Relaxed structures: P4/nmm LaSF(001) on C2/c Ba2ZnO3(001)

4 cells of LaSF(001) on 2 of Ba2ZnO3(001), with [110] along [100]; the film is strained by +1.6% and −0.8% in the plane and −0.3% along its normal. The learned potential PET-MAD placed the film on the substrate, for up to three pairs of terminations. DFT then relaxed up to 6 Å on each side of the interface, with the rest of the substrate held and the rest of the film rigid, and the same atoms of each slab alone.

The strained slab of P4/nmm LaSF(001) alone (24 F, 24 La and 24 S atoms), relaxed in r2SCAN+rVV10:
72
Lattice="5.8028 0 0 0 11.3282 0 0 0 32" pbc="T T F"
S 0.615 1.037 6.61
S 3.517 3.869 6.61
S 0.615 6.701 6.61
S 3.517 9.533 6.61
La 3.517 1.036 7.503
La 0.615 3.868 7.503
La 3.517 6.7 7.503
La 0.615 9.533 7.503
F 2.066 2.452 9.089
F 4.967 2.452 9.089
F 2.066 5.284 9.089
F 4.968 5.285 9.089
F 2.066 8.117 9.089
F 4.967 8.116 9.089
F 2.066 10.948 9.089
F 4.968 10.949 9.089
La 0.616 1.036 10.671
La 3.517 3.868 10.671
La 0.616 6.7 10.671
La 3.517 9.532 10.671
S 3.517 1.036 11.495
S 0.615 3.868 11.495
S 3.517 6.7 11.495
S 0.615 9.532 11.495
S 0.615 1.036 13.593
S 3.517 3.868 13.593
S 0.615 6.7 13.593
S 3.517 9.532 13.593
La 3.517 1.036 14.413
La 0.615 3.868 14.413
La 3.517 6.7 14.413
La 0.615 9.532 14.413
F 2.066 2.452 15.999
F 4.967 2.452 15.999
F 2.066 5.284 15.999
F 4.967 5.284 15.999
F 2.066 8.116 15.999
F 4.967 8.116 15.999
F 2.066 10.948 15.999
F 4.967 10.948 15.999
La 0.615 1.036 17.585
La 3.517 3.868 17.585
La 0.615 6.7 17.585
La 3.517 9.532 17.585
S 3.517 1.036 18.405
S 0.615 3.868 18.405
S 3.517 6.7 18.405
S 0.615 9.532 18.405
S 0.615 1.036 20.504
S 3.517 3.868 20.504
S 0.615 6.7 20.504
S 3.517 9.532 20.504
La 3.517 1.034 21.323
La 0.616 3.866 21.323
La 3.517 6.698 21.323
La 0.616 9.53 21.323
F 2.067 2.449 22.922
F 4.971 2.453 22.922
F 2.069 5.285 22.922
F 4.969 5.281 22.922
F 2.067 8.113 22.922
F 4.971 8.117 22.922
F 2.069 10.949 22.922
F 4.969 10.945 22.922
La 0.618 1.038 24.53
La 3.52 3.871 24.53
La 0.618 6.703 24.53
La 3.52 9.535 24.53
S 3.519 1.043 25.421
S 0.618 3.875 25.421
S 3.519 6.707 25.421
S 0.618 9.539 25.421
